Relaxed structures from a DFT study of the ligand transfer F* + Al(CH3)3 → CH3* + AlF(CH3)2, which hands CH3 to a top Ga atom (originally bonded to 3 F and 2 O) on fluorinated β-Ga2O3(010), with 11.6 F per nm²

They can include metastable forms and reference structures, such as a clean host or a free molecule. Learned potentials proposed many of the starting structures, and made any amorphous part.

A slab (AlC3F32Ga48H9O56), relaxed in r2SCAN+rVV10 with the first 48 atoms held:
149
Lattice="11.595 0 0 -2.9132 11.8541 0 0 0 30" pbc="T T F"
F 0.421 1.846 6.002
F 6.207 1.847 6.006
F 2.45 10.017 6.001
F 8.243 10.016 6
F 1.438 5.93 6.186
F 7.235 5.929 6.186
F 4.337 5.929 6.371
F 10.134 5.93 6.371
Ga 0.072 5.023 7.224
Ga 5.868 5.022 7.224
Ga 2.802 6.839 7.224
Ga 8.6 6.838 7.224
F 1.545 0.019 7.572
F 7.342 0.02 7.572
Ga 1.18 1.976 7.566
Ga 6.975 1.976 7.567
O 1.456 3.825 7.609
F 4.438 3.794 7.647
O 7.253 3.825 7.608
F 10.237 3.793 7.646
O 1.418 8.035 7.608
O 7.216 8.034 7.609
F -1.565 8.067 7.646
F 4.232 8.066 7.645
Ga 1.692 9.885 7.566
Ga 7.489 9.884 7.566
F 1.327 11.842 7.574
F 7.126 11.844 7.573
O 0.003 5.939 8.832
O 2.871 5.923 8.832
O 5.801 5.938 8.832
O 8.669 5.922 8.832
O 2.711 2.022 8.922
O 8.508 2.022 8.923
Ga 2.882 4.02 8.894
Ga 8.68 4.019 8.893
Ga -0.009 7.841 8.893
Ga 5.79 7.84 8.894
O 0.161 9.838 8.921
O 5.959 9.839 8.92
Ga 4.268 1.071 9.055
Ga 10.066 1.071 9.054
O 0.104 1.823 9.086
O 5.9 1.823 9.087
O 2.77 10.037 9.085
O 8.567 10.038 9.085
Ga -1.396 10.79 9.053
Ga 4.402 10.79 9.053
Ga 5.76 4.842 10.315
Ga -0.041 4.852 10.322
Ga 2.909 7.012 10.324
Ga 8.712 7.016 10.315
O 4.151 3.968 10.377
O 9.955 3.96 10.373
O -1.28 7.902 10.373
O 4.514 7.893 10.378
O 7.328 3.835 10.471
O 1.536 3.857 10.465
O 1.347 8.031 10.479
O 7.131 8.005 10.46
Ga 7.323 9.994 10.549
O 10.064 0.047 10.574
O 4.262 0.077 10.607
Ga 7.136 1.844 10.569
Ga 1.344 1.863 10.556
Ga 1.542 10.023 10.575
O -1.395 11.805 10.58
O 4.412 11.784 10.603
O 0.074 5.896 11.848
O 8.622 5.972 11.837
Ga 2.97 4.084 11.892
Ga 8.778 4.055 11.891
O 5.846 5.854 11.862
O 2.822 6.006 11.876
Ga -0.099 7.809 11.89
Ga 5.693 7.768 11.89
O 2.776 2.087 11.986
O 8.585 2.065 11.981
O 0.087 9.794 11.991
O 5.884 9.766 11.993
Ga 10.158 1.071 12.109
O 5.985 1.908 12.102
O 0.154 1.975 12.06
O 8.518 9.867 12.051
O 2.688 9.955 12.121
Ga -1.49 10.785 12.115
Ga 4.348 1.084 12.178
Ga 4.318 10.788 12.168
O 4.215 4.083 13.369
O 10.024 4.139 13.366
Ga 5.857 4.807 13.372
Ga 0.056 4.896 13.385
Ga 2.825 7.029 13.403
Ga 8.651 6.963 13.373
O -1.324 7.74 13.375
O 4.462 7.778 13.391
Ga 1.412 1.915 13.542
O 1.606 3.943 13.496
O 7.432 3.906 13.504
O 7.078 7.883 13.47
Ga 7.265 9.913 13.516
O 1.394 0.005 13.605
Ga 7.24 1.868 13.594
O 1.283 7.994 13.557
Ga 1.408 10.029 13.597
O 7.192 11.823 13.581
O 4.265 0.074 13.72
O 4.373 11.794 13.732
F 5.757 2.118 14.798
O 8.684 2.124 14.819
F -0.117 2.154 14.787
F 8.784 9.636 14.789
O 2.759 2.152 14.862
Ga 3.102 3.984 14.87
Ga 8.938 3.967 14.874
F 2.797 5.933 14.881
F 5.91 5.873 14.872
F 8.595 5.93 14.886
F 0.107 5.955 14.878
Ga 5.616 7.802 14.867
Ga -0.235 7.933 14.885
O 5.98 9.635 14.887
O -0.011 9.79 14.859
F 2.924 9.899 14.897
Ga 10.051 0.924 15.175
Ga -1.489 10.921 15.21
Ga 4.618 10.759 15.275
Ga 4.11 1.02 15.364
F 8.478 11.798 16.044
F 8.725 0.053 16.237
F 2.368 0.014 16.402
F 3.876 4.073 16.438
F 4.815 7.687 16.42
F 9.615 4.096 16.479
F -0.895 7.771 16.495
C 4.918 0.529 17.067
H 5.985 0.746 17.069
F 4.102 10.344 17.056
H 1.711 11.326 17.132
H 1.193 9.006 17.718
H 4.412 1.101 17.844
Al 3.095 10.557 18.477
C 1.806 9.13 18.614
H 2.331 8.181 18.764
H 7.58 0.53 19.293
H 1.12 9.258 19.454
C 3.982 11.68 19.771
H 6.192 0.403 20.374
H 4.573 11.076 20.466

A slab (AlC3F32Ga48H9O56), relaxed in r2SCAN+rVV10 with the first 48 atoms held:
149
Lattice="11.595 0 0 -2.9132 11.8541 0 0 0 30" pbc="T T F"
F 0.421 1.846 6.002
F 6.207 1.847 6.006
F 2.45 10.017 6.001
F 8.243 10.016 6
F 1.438 5.93 6.186
F 7.235 5.929 6.186
F 4.337 5.929 6.371
F 10.134 5.93 6.371
Ga 0.072 5.023 7.224
Ga 5.868 5.022 7.224
Ga 2.802 6.839 7.224
Ga 8.6 6.838 7.224
F 1.545 0.019 7.572
F 7.342 0.02 7.572
Ga 1.18 1.976 7.566
Ga 6.975 1.976 7.567
O 1.456 3.825 7.609
F 4.438 3.794 7.647
O 7.253 3.825 7.608
F 10.237 3.793 7.646
O 1.418 8.035 7.608
O 7.216 8.034 7.609
F -1.565 8.067 7.646
F 4.232 8.066 7.645
Ga 1.692 9.885 7.566
Ga 7.489 9.884 7.566
F 1.327 11.842 7.574
F 7.126 11.844 7.573
O 0.003 5.939 8.832
O 2.871 5.923 8.832
O 5.801 5.938 8.832
O 8.669 5.922 8.832
O 2.711 2.022 8.922
O 8.508 2.022 8.923
Ga 2.882 4.02 8.894
Ga 8.68 4.019 8.893
Ga -0.009 7.841 8.893
Ga 5.79 7.84 8.894
O 0.161 9.838 8.921
O 5.959 9.839 8.92
Ga 4.268 1.071 9.055
Ga 10.066 1.071 9.054
O 0.104 1.823 9.086
O 5.9 1.823 9.087
O 2.77 10.037 9.085
O 8.567 10.038 9.085
Ga -1.396 10.79 9.053
Ga 4.402 10.79 9.053
Ga 5.761 4.842 10.316
Ga -0.041 4.851 10.321
Ga 2.909 7.014 10.322
Ga 8.713 7.017 10.315
O 4.152 3.969 10.376
O 9.955 3.96 10.373
O -1.28 7.903 10.372
O 4.515 7.894 10.378
O 7.328 3.834 10.471
O 1.537 3.857 10.464
O 1.347 8.033 10.479
O 7.131 8.005 10.461
Ga 7.323 9.994 10.548
O 10.064 0.047 10.574
O 4.262 0.08 10.612
Ga 7.134 1.843 10.569
Ga 1.346 1.863 10.554
Ga 1.541 10.025 10.576
O -1.395 11.806 10.578
O 4.413 11.783 10.604
O 0.071 5.897 11.845
O 8.621 5.972 11.837
Ga 2.97 4.085 11.89
Ga 8.777 4.056 11.891
O 5.848 5.853 11.863
O 2.821 6.007 11.873
Ga -0.098 7.81 11.889
Ga 5.692 7.767 11.89
O 2.778 2.086 11.988
O 8.585 2.064 11.983
O 0.088 9.796 11.991
O 5.884 9.767 11.994
Ga 10.158 1.071 12.107
O 5.985 1.903 12.1
O 0.153 1.977 12.057
O 8.518 9.867 12.051
O 2.686 9.961 12.123
Ga -1.49 10.784 12.112
Ga 4.349 1.081 12.19
Ga 4.319 10.79 12.171
O 4.214 4.086 13.366
O 10.023 4.138 13.368
Ga 5.857 4.807 13.375
Ga 0.053 4.899 13.383
Ga 2.823 7.028 13.401
Ga 8.648 6.963 13.373
O -1.327 7.738 13.371
O 4.461 7.774 13.389
Ga 1.411 1.922 13.534
O 1.606 3.95 13.487
O 7.435 3.908 13.503
O 7.077 7.885 13.472
Ga 7.263 9.913 13.516
O 1.402 0.009 13.598
Ga 7.24 1.869 13.594
O 1.28 7.99 13.553
Ga 1.412 10.025 13.603
O 7.201 11.824 13.579
O 4.268 0.074 13.742
O 4.376 11.795 13.736
F 5.76 2.131 14.779
O 8.685 2.119 14.825
F -0.118 2.166 14.785
F 8.782 9.642 14.787
O 2.744 2.162 14.86
Ga 3.104 3.988 14.866
Ga 8.936 3.964 14.874
F 2.797 5.934 14.883
F 5.905 5.876 14.876
F 8.593 5.928 14.885
F 0.106 5.954 14.88
Ga 5.611 7.805 14.867
Ga -0.244 7.928 14.885
O 5.974 9.638 14.886
O -0.013 9.781 14.854
F 2.939 9.874 14.881
Ga 10.066 0.925 15.171
Ga -1.479 10.921 15.198
Ga 4.613 10.761 15.28
Ga 4.08 1.021 15.383
F 8.528 11.814 16.036
F 8.777 0.029 16.237
F 2.437 0.014 16.365
F 3.895 4.065 16.429
F 4.813 7.72 16.423
F 9.588 4.093 16.49
F -0.936 7.767 16.48
H 5.993 1.016 17.005
C 4.937 0.766 17.119
F 3.988 10.516 17.057
H 1.763 11.589 17.381
H 4.463 1.464 17.809
H 7.987 1.483 18.436
Al 3.517 11.296 18.574
H 1.7 9.526 18.905
C 7.716 0.742 19.191
H 8.643 0.24 19.487
C 2.34 10.126 19.557
H 7.353 1.283 20.069
H 2.919 9.426 20.166
H 1.691 10.68 20.239

A slab (AlC3F32Ga48H9O56), relaxed in r2SCAN+rVV10 with the first 48 atoms held:
149
Lattice="11.595 0 0 -2.9132 11.8541 0 0 0 30" pbc="T T F"
F 0.421 1.846 6.002
F 6.207 1.847 6.006
F 2.45 10.017 6.001
F 8.243 10.016 6
F 1.438 5.93 6.186
F 7.235 5.929 6.186
F 4.337 5.929 6.371
F 10.134 5.93 6.371
Ga 0.072 5.023 7.224
Ga 5.868 5.022 7.224
Ga 2.802 6.839 7.224
Ga 8.6 6.838 7.224
F 1.545 0.019 7.572
F 7.342 0.02 7.572
Ga 1.18 1.976 7.566
Ga 6.975 1.976 7.567
O 1.456 3.825 7.609
F 4.438 3.794 7.647
O 7.253 3.825 7.608
F 10.237 3.793 7.646
O 1.418 8.035 7.608
O 7.216 8.034 7.609
F -1.565 8.067 7.646
F 4.232 8.066 7.645
Ga 1.692 9.885 7.566
Ga 7.489 9.884 7.566
F 1.327 11.842 7.574
F 7.126 11.844 7.573
O 0.003 5.939 8.832
O 2.871 5.923 8.832
O 5.801 5.938 8.832
O 8.669 5.922 8.832
O 2.711 2.022 8.922
O 8.508 2.022 8.923
Ga 2.882 4.02 8.894
Ga 8.68 4.019 8.893
Ga -0.009 7.841 8.893
Ga 5.79 7.84 8.894
O 0.161 9.838 8.921
O 5.959 9.839 8.92
Ga 4.268 1.071 9.055
Ga 10.066 1.071 9.054
O 0.104 1.823 9.086
O 5.9 1.823 9.087
O 2.77 10.037 9.085
O 8.567 10.038 9.085
Ga -1.396 10.79 9.053
Ga 4.402 10.79 9.053
Ga 5.759 4.842 10.317
Ga -0.037 4.856 10.326
Ga 2.907 7.008 10.327
Ga 8.713 7.014 10.319
O 4.15 3.966 10.379
O 9.955 3.971 10.375
O -1.281 7.905 10.375
O 4.515 7.884 10.377
O 7.333 3.845 10.467
O 1.535 3.851 10.471
O 1.343 8.024 10.477
O 7.132 8.002 10.462
O 10.062 0.047 10.573
O 4.263 0.077 10.606
Ga 1.349 1.857 10.554
Ga 7.137 1.852 10.564
Ga 1.536 10.019 10.57
Ga 7.327 9.991 10.551
O -1.394 11.798 10.587
O 4.412 11.796 10.59
Ga 2.974 4.076 11.897
Ga 8.775 4.077 11.89
O 5.847 5.844 11.868
O 0.062 5.897 11.857
O 2.811 5.994 11.876
O 8.619 5.993 11.857
Ga -0.102 7.812 11.894
Ga 5.691 7.759 11.89
O 2.782 2.074 11.99
O 8.593 2.082 11.973
O 0.096 9.797 11.997
O 5.88 9.763 11.975
Ga 10.155 1.072 12.104
O 0.168 1.948 12.066
O 5.98 1.945 12.095
O 2.694 9.948 12.091
O 8.508 9.875 12.067
Ga -1.488 10.771 12.123
Ga 4.318 10.786 12.145
Ga 4.363 1.083 12.171
O 4.208 4.063 13.392
O 10.018 4.131 13.363
Ga 5.842 4.821 13.395
Ga 0.048 4.89 13.391
Ga 2.812 7.018 13.406
Ga 8.635 6.997 13.392
O 4.455 7.739 13.371
O -1.336 7.778 13.382
Ga 1.417 1.884 13.541
O 1.598 3.93 13.497
O 7.421 3.91 13.515
O 7.054 7.909 13.491
O 1.265 7.981 13.545
Ga 7.211 9.93 13.516
Ga 7.268 1.882 13.563
Ga 1.467 10.021 13.608
O -1.474 11.819 13.645
O 7.226 11.838 13.583
O 4.356 0.081 13.731
O 4.409 11.837 13.651
F 5.781 2.146 14.843
O 8.674 2.118 14.836
F -0.121 2.197 14.775
F 8.718 9.606 14.821
F 2.997 9.728 14.762
O 2.746 2.088 14.862
Ga 3.055 3.948 14.867
Ga 8.936 3.964 14.875
F 2.786 5.918 14.879
F 5.883 5.901 14.881
F 8.587 5.928 14.882
F 0.095 5.962 14.878
Ga -0.219 7.941 14.877
Ga 5.555 7.854 14.874
O 5.876 9.691 14.851
O 0.03 9.823 14.876
Ga 10.075 0.944 15.175
Ga -1.515 10.817 15.213
Ga 4.277 1.076 15.328
Ga 4.571 10.899 15.274
F 11.554 0.031 15.98
F 6.041 11.823 16.275
F 3.45 11.62 16.416
F 3.755 4.028 16.473
F 9.678 4.101 16.451
F 4.821 7.739 16.454
F -0.954 7.81 16.456
F -0.983 10.946 17.049
C 4.152 0.915 17.261
H 0.876 2.14 17.444
H 3.273 1.527 17.522
H 1.255 11.727 17.577
H 5.015 1.401 17.71
C 0.88 1.646 18.419
Al 2.064 0.121 18.478
H -0.151 1.343 18.629
H 1.15 2.398 19.166
H 0.507 10.144 19.622
C -0.114 10.978 19.953
H -0.912 10.561 20.575
H 0.495 11.611 20.602

A slab (CF31Ga48H3O56), relaxed in r2SCAN+rVV10 with the first 48 atoms held:
139
Lattice="11.595 0 0 -2.9132 11.8541 0 0 0 30" pbc="T T F"
F 0.421 1.846 6.002
F 6.207 1.847 6.006
F 2.45 10.017 6.001
F 8.243 10.016 6
F 1.438 5.93 6.186
F 7.235 5.929 6.186
F 4.337 5.929 6.371
F 10.134 5.93 6.371
Ga 0.072 5.023 7.224
Ga 5.868 5.022 7.224
Ga 2.802 6.839 7.224
Ga 8.6 6.838 7.224
F 1.545 0.019 7.572
F 7.342 0.02 7.572
Ga 1.18 1.976 7.566
Ga 6.975 1.976 7.567
O 1.456 3.825 7.609
F 4.438 3.794 7.647
O 7.253 3.825 7.608
F 10.237 3.793 7.646
O 1.418 8.035 7.608
O 7.216 8.034 7.609
F -1.565 8.067 7.646
F 4.232 8.066 7.645
Ga 1.692 9.885 7.566
Ga 7.489 9.884 7.566
F 1.327 11.842 7.574
F 7.126 11.844 7.573
O 0.003 5.939 8.832
O 2.871 5.923 8.832
O 5.801 5.938 8.832
O 8.669 5.922 8.832
O 2.711 2.022 8.922
O 8.508 2.022 8.923
Ga 2.882 4.02 8.894
Ga 8.68 4.019 8.893
Ga -0.009 7.841 8.893
Ga 5.79 7.84 8.894
O 0.161 9.838 8.921
O 5.959 9.839 8.92
Ga 4.268 1.071 9.055
Ga 10.066 1.071 9.054
O 0.104 1.823 9.086
O 5.9 1.823 9.087
O 2.77 10.037 9.085
O 8.567 10.038 9.085
Ga -1.396 10.79 9.053
Ga 4.402 10.79 9.053
Ga -0.042 4.844 10.308
Ga 5.776 4.843 10.31
Ga 2.906 7.02 10.324
Ga 8.72 7.017 10.318
O 1.539 3.846 10.45
O 4.167 3.965 10.354
O 9.956 3.962 10.37
O -1.279 7.915 10.372
O 4.516 7.888 10.383
O 7.334 3.836 10.465
O 1.351 8.04 10.48
O 7.135 8.004 10.464
O 10.067 0.045 10.578
O 4.259 0.096 10.635
Ga 1.345 1.845 10.556
Ga 7.131 1.839 10.571
Ga 1.536 10.04 10.585
Ga 7.331 9.993 10.559
O -1.391 11.797 10.585
O 4.417 11.784 10.593
Ga 2.975 4.078 11.82
O 0.072 5.913 11.811
O 8.621 5.984 11.847
Ga 8.772 4.06 11.886
O 5.864 5.851 11.856
O 2.823 5.998 11.878
Ga -0.093 7.827 11.89
Ga 5.702 7.764 11.891
O 2.79 2.086 12.023
O 8.592 2.071 11.971
O 0.095 9.796 12.011
O 5.887 9.752 11.995
Ga 10.151 1.066 12.117
O 5.979 1.929 12.093
O 0.159 1.957 12.054
O 8.515 9.869 12.071
O 2.676 9.986 12.126
Ga -1.486 10.776 12.125
Ga 4.327 10.783 12.154
Ga 4.367 1.067 12.251
O 4.23 4.101 13.325
Ga 0.013 4.944 13.35
O 1.561 3.966 13.385
O 10.027 4.126 13.35
Ga 5.889 4.815 13.372
Ga 2.83 7.016 13.415
Ga 8.64 6.968 13.393
O -1.313 7.696 13.382
O 4.479 7.697 13.393
Ga 1.4 1.901 13.54
O 7.46 3.914 13.488
O 7.074 7.903 13.52
O 1.464 0.015 13.608
Ga 7.254 1.874 13.587
O 1.284 7.94 13.558
Ga 7.248 9.931 13.551
O 7.245 11.834 13.6
Ga 1.469 10.054 13.667
O 4.418 11.828 13.657
O 4.314 0.125 13.863
Ga 2.973 3.994 14.64
F 5.792 2.228 14.75
O 8.705 2.103 14.832
F -0.103 2.18 14.774
F 3.02 9.673 14.755
F 8.797 9.677 14.792
O 0.007 9.753 14.846
Ga 8.965 3.941 14.875
F 0.179 5.919 14.884
F 5.878 5.852 14.885
F 8.587 5.905 14.887
Ga -0.226 7.911 14.888
Ga 5.591 7.851 14.886
O 5.882 9.688 14.87
O 2.724 2.257 14.959
F 2.888 5.821 14.979
Ga 10.095 0.913 15.212
Ga -1.415 10.932 15.217
Ga 4.554 10.897 15.283
Ga 4.205 1.087 15.562
F 11.564 0.005 16.041
F 3.344 11.606 16.35
F 5.996 11.822 16.283
F -0.319 11.851 16.33
F 9.727 4.101 16.437
F 4.832 7.654 16.446
F -0.943 7.712 16.463
C 4.598 1.704 17.36
H 5.575 2.177 17.395
H 3.814 2.397 17.668
H 4.587 0.846 18.027

A slab (AlC3F32Ga48H9O56), relaxed in r2SCAN+rVV10 with the first 48 atoms held:
149
Lattice="11.595 0 0 -2.9132 11.8541 0 0 0 27.5" pbc="T T F"
F 0.421 1.846 6.002
F 6.207 1.847 6.006
F 2.45 10.017 6.001
F 8.243 10.016 6
F 1.438 5.93 6.186
F 7.235 5.929 6.186
F 4.337 5.929 6.371
F 10.134 5.93 6.371
Ga 0.072 5.023 7.224
Ga 5.868 5.022 7.224
Ga 2.802 6.839 7.224
Ga 8.6 6.838 7.224
F 1.545 0.019 7.572
F 7.342 0.02 7.572
Ga 1.18 1.976 7.566
Ga 6.975 1.976 7.567
O 1.456 3.825 7.609
F 4.438 3.794 7.647
O 7.253 3.825 7.608
F 10.237 3.793 7.646
O 1.418 8.035 7.608
O 7.216 8.034 7.609
F -1.565 8.067 7.646
F 4.232 8.066 7.645
Ga 1.692 9.885 7.566
Ga 7.489 9.884 7.566
F 1.327 11.842 7.574
F 7.126 11.844 7.573
O 0.003 5.939 8.832
O 2.871 5.923 8.832
O 5.801 5.938 8.832
O 8.669 5.922 8.832
O 2.711 2.022 8.922
O 8.508 2.022 8.923
Ga 2.882 4.02 8.894
Ga 8.68 4.019 8.893
Ga -0.009 7.841 8.893
Ga 5.79 7.84 8.894
O 0.161 9.838 8.921
O 5.959 9.839 8.92
Ga 4.268 1.071 9.055
Ga 10.066 1.071 9.054
O 0.104 1.823 9.086
O 5.9 1.823 9.087
O 2.77 10.037 9.085
O 8.567 10.038 9.085
Ga -1.396 10.79 9.053
Ga 4.402 10.79 9.053
Ga 5.76 4.842 10.315
Ga -0.042 4.852 10.322
Ga 2.909 7.012 10.323
Ga 8.712 7.016 10.315
O 4.151 3.968 10.377
O 9.955 3.96 10.372
O -1.28 7.902 10.373
O 4.514 7.893 10.378
O 7.328 3.835 10.471
O 1.536 3.858 10.465
O 1.347 8.031 10.479
O 7.131 8.005 10.461
Ga 7.323 9.994 10.549
O 10.064 0.047 10.574
O 4.262 0.077 10.608
Ga 7.136 1.843 10.569
Ga 1.344 1.863 10.556
Ga 1.542 10.023 10.575
O -1.395 11.805 10.579
O 4.412 11.783 10.604
O 0.073 5.897 11.847
O 8.623 5.973 11.837
Ga 2.97 4.084 11.891
Ga 8.777 4.055 11.89
O 5.847 5.854 11.862
O 2.822 6.007 11.876
Ga -0.099 7.809 11.89
Ga 5.692 7.768 11.891
O 2.775 2.087 11.986
O 8.585 2.064 11.981
O 0.087 9.794 11.991
O 5.884 9.766 11.994
Ga 10.158 1.07 12.109
O 5.985 1.907 12.101
O 0.153 1.976 12.059
O 8.518 9.867 12.052
O 2.688 9.956 12.123
Ga -1.49 10.785 12.115
Ga 4.348 1.085 12.178
Ga 4.319 10.789 12.17
O 4.216 4.082 13.365
O 10.025 4.138 13.364
Ga 5.858 4.805 13.371
Ga 0.055 4.897 13.384
Ga 2.826 7.028 13.403
Ga 8.652 6.963 13.374
O -1.323 7.74 13.376
O 4.462 7.777 13.394
Ga 1.41 1.917 13.54
O 1.607 3.944 13.493
O 7.434 3.906 13.502
O 7.08 7.883 13.472
Ga 7.265 9.913 13.517
O 1.396 0.006 13.603
Ga 7.24 1.867 13.594
O 1.285 7.993 13.558
Ga 1.408 10.03 13.598
O 7.192 11.823 13.581
O 4.264 0.076 13.721
O 4.373 11.793 13.735
F 5.757 2.122 14.793
O 8.684 2.124 14.82
F -0.119 2.156 14.786
F 8.785 9.637 14.79
O 2.754 2.155 14.862
Ga 3.105 3.985 14.867
Ga 8.941 3.967 14.873
F 2.798 5.931 14.882
F 5.911 5.872 14.871
F 8.596 5.929 14.887
F 0.107 5.953 14.877
Ga 5.619 7.801 14.869
Ga -0.232 7.933 14.886
O 5.979 9.636 14.887
O -0.011 9.79 14.858
F 2.924 9.899 14.896
Ga 10.051 0.923 15.176
Ga -1.487 10.923 15.207
Ga 4.616 10.757 15.281
Ga 4.106 1.023 15.363
F 8.486 11.802 16.042
F 8.728 0.052 16.241
F 2.379 0.018 16.394
F 3.899 4.063 16.427
F 4.83 7.685 16.427
F 9.628 4.098 16.472
F -0.874 7.772 16.502
C 4.926 0.551 17.066
H 5.992 0.777 17.052
F 4.09 10.351 17.063
H 1.724 11.348 17.139
H 4.423 1.13 17.839
H 1.291 9.001 17.842
Al 3.132 10.664 18.503
C 1.795 9.3 18.765
H 7.659 0.652 19.212
H 2.249 8.395 19.179
H 1.019 9.618 19.465
C 4.081 11.81 19.729
H 6.315 0.544 20.351
H 4.7 11.218 20.41

A slab (AlC3F32Ga48H9O56), relaxed in r2SCAN+rVV10 with the first 48 atoms held:
149
Lattice="11.595 0 0 -2.9132 11.8541 0 0 0 27.5" pbc="T T F"
F 0.421 1.846 6.002
F 6.207 1.847 6.006
F 2.45 10.017 6.001
F 8.243 10.016 6
F 1.438 5.93 6.186
F 7.235 5.929 6.186
F 4.337 5.929 6.371
F 10.134 5.93 6.371
Ga 0.072 5.023 7.224
Ga 5.868 5.022 7.224
Ga 2.802 6.839 7.224
Ga 8.6 6.838 7.224
F 1.545 0.019 7.572
F 7.342 0.02 7.572
Ga 1.18 1.976 7.566
Ga 6.975 1.976 7.567
O 1.456 3.825 7.609
F 4.438 3.794 7.647
O 7.253 3.825 7.608
F 10.237 3.793 7.646
O 1.418 8.035 7.608
O 7.216 8.034 7.609
F -1.565 8.067 7.646
F 4.232 8.066 7.645
Ga 1.692 9.885 7.566
Ga 7.489 9.884 7.566
F 1.327 11.842 7.574
F 7.126 11.844 7.573
O 0.003 5.939 8.832
O 2.871 5.923 8.832
O 5.801 5.938 8.832
O 8.669 5.922 8.832
O 2.711 2.022 8.922
O 8.508 2.022 8.923
Ga 2.882 4.02 8.894
Ga 8.68 4.019 8.893
Ga -0.009 7.841 8.893
Ga 5.79 7.84 8.894
O 0.161 9.838 8.921
O 5.959 9.839 8.92
Ga 4.268 1.071 9.055
Ga 10.066 1.071 9.054
O 0.104 1.823 9.086
O 5.9 1.823 9.087
O 2.77 10.037 9.085
O 8.567 10.038 9.085
Ga -1.396 10.79 9.053
Ga 4.402 10.79 9.053
Ga 5.76 4.842 10.315
Ga -0.042 4.851 10.322
Ga 2.909 7.013 10.323
Ga 8.713 7.016 10.315
O 4.152 3.969 10.377
O 9.955 3.96 10.373
O -1.279 7.902 10.373
O 4.514 7.894 10.378
O 7.328 3.835 10.471
O 1.536 3.857 10.464
O 1.347 8.032 10.479
O 7.131 8.005 10.461
Ga 7.323 9.994 10.549
O 10.064 0.047 10.574
O 4.262 0.079 10.609
Ga 7.135 1.843 10.569
Ga 1.345 1.863 10.555
Ga 1.541 10.024 10.575
O -1.395 11.806 10.579
O 4.413 11.783 10.604
O 0.072 5.897 11.847
O 8.623 5.973 11.837
Ga 2.97 4.085 11.89
Ga 8.778 4.055 11.891
O 5.848 5.854 11.862
O 2.822 6.007 11.875
Ga -0.099 7.809 11.89
Ga 5.693 7.767 11.891
O 2.776 2.087 11.986
O 8.585 2.064 11.982
O 0.087 9.795 11.99
O 5.884 9.766 11.994
Ga 10.158 1.07 12.108
O 5.985 1.905 12.1
O 0.153 1.977 12.058
O 8.518 9.867 12.051
O 2.687 9.958 12.121
Ga -1.49 10.785 12.113
Ga 4.348 1.084 12.183
Ga 4.319 10.789 12.17
O 4.215 4.084 13.365
O 10.024 4.138 13.368
Ga 5.858 4.805 13.372
Ga 0.054 4.898 13.384
Ga 2.826 7.028 13.402
Ga 8.651 6.963 13.373
O -1.324 7.739 13.376
O 4.463 7.775 13.392
Ga 1.41 1.92 13.538
O 1.606 3.947 13.49
O 7.434 3.907 13.502
O 7.079 7.884 13.472
Ga 7.264 9.912 13.516
O 1.397 0.008 13.6
Ga 7.24 1.867 13.594
O 1.283 7.991 13.555
Ga 1.409 10.028 13.598
O 7.196 11.823 13.581
O 4.266 0.075 13.73
O 4.374 11.794 13.735
F 5.758 2.126 14.785
O 8.684 2.12 14.822
F -0.119 2.159 14.786
F 8.783 9.639 14.789
O 2.75 2.159 14.86
Ga 3.105 3.986 14.866
Ga 8.936 3.965 14.874
F 2.798 5.932 14.882
F 5.909 5.872 14.872
F 8.595 5.93 14.886
F 0.105 5.953 14.88
Ga 5.618 7.802 14.868
Ga -0.235 7.931 14.887
O 5.978 9.637 14.887
O -0.013 9.787 14.853
F 2.93 9.886 14.884
Ga 10.056 0.922 15.175
Ga -1.483 10.922 15.202
Ga 4.614 10.757 15.278
Ga 4.092 1.02 15.372
F 8.504 11.806 16.042
F 8.745 0.042 16.241
F 2.41 0.019 16.376
F 3.897 4.063 16.428
F 4.832 7.698 16.428
F 9.592 4.095 16.487
F -0.888 7.772 16.499
H 6.007 0.881 17.015
C 4.943 0.655 17.09
F 4.037 10.411 17.056
H 1.741 11.466 17.267
H 4.469 1.308 17.823
H 1.475 9.23 18.411
Al 3.331 10.984 18.565
H 7.859 1.099 18.792
C 2.039 9.709 19.217
C 7.408 0.373 19.472
H 2.537 8.908 19.772
H 1.315 10.166 19.896
H 5.318 11.692 19.956
H 6.887 0.928 20.255
